Relaxed structures from a DFT study of Mo(CH3) adsorbed on Mo(110)

They can include metastable forms and reference structures, such as a clean host or a free molecule. Learned potentials proposed many of the starting structures, and made any amorphous part.

A slab (CH3Mo65), relaxed in rev-vdW-DF2 with the first 32 atoms held:
69
Lattice="10.9074 0 0 -3.6358 10.2836 0 0 0 22.5" pbc="T T F"
Mo 0 0 6
Mo 2.727 0 6
Mo 5.454 0 6
Mo 8.181 0 6
Mo -0.909 2.571 6
Mo 1.818 2.571 6
Mo 4.545 2.571 6
Mo 7.272 2.571 6
Mo -1.818 5.142 6
Mo 0.909 5.142 6
Mo 3.636 5.142 6
Mo 6.363 5.142 6
Mo -2.727 7.713 6
Mo 0 7.713 6
Mo 2.727 7.713 6
Mo 5.454 7.713 6
Mo 0.909 1.285 8.226
Mo 3.636 1.285 8.226
Mo 6.363 1.285 8.226
Mo 9.089 1.285 8.226
Mo 0 3.856 8.226
Mo 2.727 3.856 8.226
Mo 5.454 3.856 8.226
Mo 8.181 3.856 8.226
Mo -0.909 6.427 8.226
Mo 1.818 6.427 8.226
Mo 4.545 6.427 8.226
Mo 7.272 6.427 8.226
Mo -1.818 8.998 8.226
Mo 0.909 8.998 8.226
Mo 3.636 8.998 8.226
Mo 6.363 8.998 8.226
Mo 4.567 2.59 10.437
Mo 8.17 7.685 10.437
Mo 2.713 0.01 10.457
Mo 5.458 0.01 10.464
Mo 8.18 0.003 10.458
Mo -0.898 2.563 10.469
Mo 1.828 2.573 10.471
Mo 7.28 2.571 10.457
Mo -1.815 5.134 10.457
Mo 0.906 5.141 10.458
Mo 3.629 5.145 10.469
Mo 6.362 5.142 10.47
Mo -0.008 7.705 10.464
Mo 2.723 7.716 10.457
Mo 5.449 7.718 10.468
Mo 7.273 10.273 10.471
Mo 3.646 1.284 12.646
Mo 6.383 1.266 12.619
Mo 9.067 1.285 12.598
Mo 5.451 3.839 12.583
Mo -0.006 3.878 12.598
Mo 2.72 3.887 12.597
Mo 8.178 3.858 12.597
Mo -0.884 6.415 12.618
Mo 1.814 6.445 12.622
Mo 4.543 6.429 12.597
Mo 7.287 6.436 12.583
Mo -1.812 8.989 12.646
Mo 0.967 8.957 12.63
Mo 3.618 8.996 12.622
Mo 6.332 8.994 12.597
Mo 0.873 1.311 12.778
Mo 2.587 0.099 14.464
H 0.059 1.884 14.739
C 0.902 1.289 15.208
H 0.382 0.542 15.832
H 1.433 2.03 15.831

A slab (CH3Mo65), relaxed in rev-vdW-DF2 with the first 32 atoms held:
69
Lattice="10.9074 0 0 -3.6358 10.2836 0 0 0 22.5" pbc="T T F"
Mo 0 0 6
Mo 2.727 0 6
Mo 5.454 0 6
Mo 8.181 0 6
Mo -0.909 2.571 6
Mo 1.818 2.571 6
Mo 4.545 2.571 6
Mo 7.272 2.571 6
Mo -1.818 5.142 6
Mo 0.909 5.142 6
Mo 3.636 5.142 6
Mo 6.363 5.142 6
Mo -2.727 7.713 6
Mo 0 7.713 6
Mo 2.727 7.713 6
Mo 5.454 7.713 6
Mo 0.909 1.285 8.226
Mo 3.636 1.285 8.226
Mo 6.363 1.285 8.226
Mo 9.089 1.285 8.226
Mo 0 3.856 8.226
Mo 2.727 3.856 8.226
Mo 5.454 3.856 8.226
Mo 8.181 3.856 8.226
Mo -0.909 6.427 8.226
Mo 1.818 6.427 8.226
Mo 4.545 6.427 8.226
Mo 7.272 6.427 8.226
Mo -1.818 8.998 8.226
Mo 0.909 8.998 8.226
Mo 3.636 8.998 8.226
Mo 6.363 8.998 8.226
Mo 1.841 2.602 10.431
Mo 5.446 7.683 10.446
Mo 7.266 10.277 10.449
Mo 2.736 0.01 10.458
Mo 5.453 0.002 10.457
Mo -0.895 2.578 10.46
Mo 4.554 2.569 10.464
Mo 7.278 2.568 10.467
Mo 3.636 5.147 10.469
Mo 6.369 5.124 10.455
Mo 9.084 5.138 10.464
Mo 0.903 5.154 10.456
Mo -0.011 7.722 10.47
Mo 2.716 7.714 10.466
Mo 8.172 7.715 10.476
Mo 4.541 10.261 10.459
Mo 0.944 1.321 12.602
Mo 3.675 1.272 12.623
Mo 6.348 1.285 12.619
Mo 2.719 3.841 12.575
Mo -0.025 3.854 12.635
Mo 5.459 3.859 12.603
Mo 8.172 3.869 12.625
Mo -0.854 6.392 12.593
Mo 1.823 6.423 12.613
Mo 4.53 6.435 12.576
Mo 7.298 6.429 12.642
Mo 0.857 8.995 12.613
Mo 3.613 9.01 12.605
Mo 9.058 1.292 12.682
Mo -1.83 8.996 12.699
Mo 6.337 8.992 12.677
Mo 10.628 0.283 14.424
C 7.597 8.126 14.499
H 7.336 7.036 14.71
H -2.203 8.178 14.72
H 7.115 8.567 15.421

A slab (CH3Mo65), relaxed in rev-vdW-DF2 with the first 32 atoms held:
69
Lattice="10.9074 0 0 -3.6358 10.2836 0 0 0 22.5" pbc="T T F"
Mo 0 0 6
Mo 2.727 0 6
Mo 5.454 0 6
Mo 8.181 0 6
Mo -0.909 2.571 6
Mo 1.818 2.571 6
Mo 4.545 2.571 6
Mo 7.272 2.571 6
Mo -1.818 5.142 6
Mo 0.909 5.142 6
Mo 3.636 5.142 6
Mo 6.363 5.142 6
Mo -2.727 7.713 6
Mo 0 7.713 6
Mo 2.727 7.713 6
Mo 5.454 7.713 6
Mo 0.909 1.285 8.226
Mo 3.636 1.285 8.226
Mo 6.363 1.285 8.226
Mo 9.089 1.285 8.226
Mo 0 3.856 8.226
Mo 2.727 3.856 8.226
Mo 5.454 3.856 8.226
Mo 8.181 3.856 8.226
Mo -0.909 6.427 8.226
Mo 1.818 6.427 8.226
Mo 4.545 6.427 8.226
Mo 7.272 6.427 8.226
Mo -1.818 8.998 8.226
Mo 0.909 8.998 8.226
Mo 3.636 8.998 8.226
Mo 6.363 8.998 8.226
Mo -0.898 2.598 10.437
Mo 2.704 7.694 10.437
Mo 4.556 10.276 10.448
Mo 0.001 0.015 10.463
Mo 1.826 2.566 10.469
Mo 4.551 2.567 10.463
Mo 7.277 2.576 10.467
Mo 0.909 5.141 10.469
Mo 3.644 5.136 10.469
Mo 6.368 5.141 10.459
Mo 9.083 5.151 10.46
Mo -0.01 7.716 10.459
Mo 5.44 7.707 10.463
Mo 8.169 7.721 10.474
Mo -0.907 10.279 10.459
Mo 1.815 10.277 10.467
Mo 0.949 1.285 12.589
Mo 3.662 1.292 12.622
Mo 9.09 1.282 12.64
Mo -0.015 3.846 12.577
Mo 5.457 3.829 12.622
Mo 2.73 3.854 12.602
Mo 8.153 3.874 12.617
Mo -0.901 6.422 12.601
Mo 1.823 6.445 12.577
Mo 4.559 6.39 12.589
Mo 7.286 6.406 12.615
Mo -1.793 8.992 12.615
Mo 0.882 9.018 12.617
Mo 3.639 8.999 12.64
Mo 6.338 1.303 12.658
Mo 6.41 8.965 12.788
Mo 4.762 10.13 14.433
C 6.688 8.77 15.061
H 6.649 7.707 15.345
H -3.236 9.172 15.349
H 6.006 9.243 15.844

A slab (CH3Mo65), relaxed in rev-vdW-DF2 with the first 32 atoms held:
69
Lattice="10.9074 0 0 -3.6358 10.2836 0 0 0 22.5" pbc="T T F"
Mo 0 0 6
Mo 2.727 0 6
Mo 5.454 0 6
Mo 8.181 0 6
Mo -0.909 2.571 6
Mo 1.818 2.571 6
Mo 4.545 2.571 6
Mo 7.272 2.571 6
Mo -1.818 5.142 6
Mo 0.909 5.142 6
Mo 3.636 5.142 6
Mo 6.363 5.142 6
Mo -2.727 7.713 6
Mo 0 7.713 6
Mo 2.727 7.713 6
Mo 5.454 7.713 6
Mo 0.909 1.285 8.226
Mo 3.636 1.285 8.226
Mo 6.363 1.285 8.226
Mo 9.089 1.285 8.226
Mo 0 3.856 8.226
Mo 2.727 3.856 8.226
Mo 5.454 3.856 8.226
Mo 8.181 3.856 8.226
Mo -0.909 6.427 8.226
Mo 1.818 6.427 8.226
Mo 4.545 6.427 8.226
Mo 7.272 6.427 8.226
Mo -1.818 8.998 8.226
Mo 0.909 8.998 8.226
Mo 3.636 8.998 8.226
Mo 6.363 8.998 8.226
Mo 4.559 2.561 10.431
Mo 6.384 5.176 10.441
Mo -0.941 10.262 10.443
Mo 8.172 0.01 10.47
Mo 10.887 0.002 10.46
Mo -0.906 2.564 10.465
Mo 1.823 2.551 10.476
Mo 7.277 2.584 10.465
Mo -1.805 5.138 10.462
Mo 0.917 5.135 10.458
Mo 3.64 5.148 10.467
Mo -2.723 7.713 10.472
Mo 0.008 7.699 10.456
Mo 2.73 7.715 10.455
Mo 5.448 7.723 10.465
Mo 1.797 10.282 10.466
Mo -1.818 8.961 12.55
Mo 9.102 1.286 12.621
Mo 8.196 3.834 12.625
Mo 0.024 3.877 12.606
Mo 2.771 3.896 12.631
Mo 5.472 3.883 12.619
Mo -0.9 6.41 12.604
Mo 1.831 6.415 12.609
Mo 7.256 6.408 12.581
Mo 4.528 6.468 12.623
Mo 0.938 8.962 12.598
Mo 3.641 9.007 12.616
Mo 6.358 9.006 12.603
Mo 3.597 1.232 12.686
Mo 0.898 1.344 12.675
Mo 6.347 1.285 12.709
Mo 4.742 2.444 14.434
C 2.438 1.361 14.683
H 1.312 1.557 14.717
H 2.586 0.418 15.231
H 2.713 2.207 15.374

A slab (CH3Mo65), relaxed in rev-vdW-DF2 with the first 32 atoms held:
69
Lattice="10.9074 0 0 -3.6358 10.2836 0 0 0 22.5" pbc="T T F"
Mo 0 0 6
Mo 2.727 0 6
Mo 5.454 0 6
Mo 8.181 0 6
Mo -0.909 2.571 6
Mo 1.818 2.571 6
Mo 4.545 2.571 6
Mo 7.272 2.571 6
Mo -1.818 5.142 6
Mo 0.909 5.142 6
Mo 3.636 5.142 6
Mo 6.363 5.142 6
Mo -2.727 7.713 6
Mo 0 7.713 6
Mo 2.727 7.713 6
Mo 5.454 7.713 6
Mo 0.909 1.285 8.226
Mo 3.636 1.285 8.226
Mo 6.363 1.285 8.226
Mo 9.089 1.285 8.226
Mo 0 3.856 8.226
Mo 2.727 3.856 8.226
Mo 5.454 3.856 8.226
Mo 8.181 3.856 8.226
Mo -0.909 6.427 8.226
Mo 1.818 6.427 8.226
Mo 4.545 6.427 8.226
Mo 7.272 6.427 8.226
Mo -1.818 8.998 8.226
Mo 0.909 8.998 8.226
Mo 3.636 8.998 8.226
Mo 6.363 8.998 8.226
Mo -0.887 2.606 10.441
Mo 2.695 7.691 10.443
Mo 4.559 10.274 10.432
Mo 0.005 0.014 10.465
Mo 1.831 2.567 10.462
Mo 4.553 2.564 10.458
Mo 7.277 2.577 10.467
Mo 0.913 5.142 10.472
Mo 3.644 5.128 10.456
Mo 6.366 5.145 10.455
Mo 9.084 5.153 10.465
Mo -0.02 7.715 10.46
Mo 5.433 7.712 10.466
Mo 8.172 7.723 10.471
Mo -0.905 10.277 10.465
Mo 1.823 10.264 10.476
Mo 1.818 6.391 12.549
Mo 0.925 1.264 12.625
Mo 3.661 1.306 12.606
Mo 6.408 1.324 12.631
Mo 9.11 1.316 12.62
Mo -0.015 3.838 12.581
Mo 2.737 3.84 12.604
Mo 5.466 3.845 12.609
Mo 8.164 3.898 12.623
Mo -0.914 6.436 12.604
Mo 4.574 6.391 12.598
Mo 7.276 6.436 12.616
Mo -1.805 9.001 12.621
Mo 3.596 8.943 12.686
Mo 6.345 9 12.709
Mo 0.899 9.056 12.675
Mo 4.738 10.158 14.433
C 2.439 9.077 14.683
H 1.313 9.275 14.718
H 2.587 8.136 15.234
H 2.718 9.926 15.37
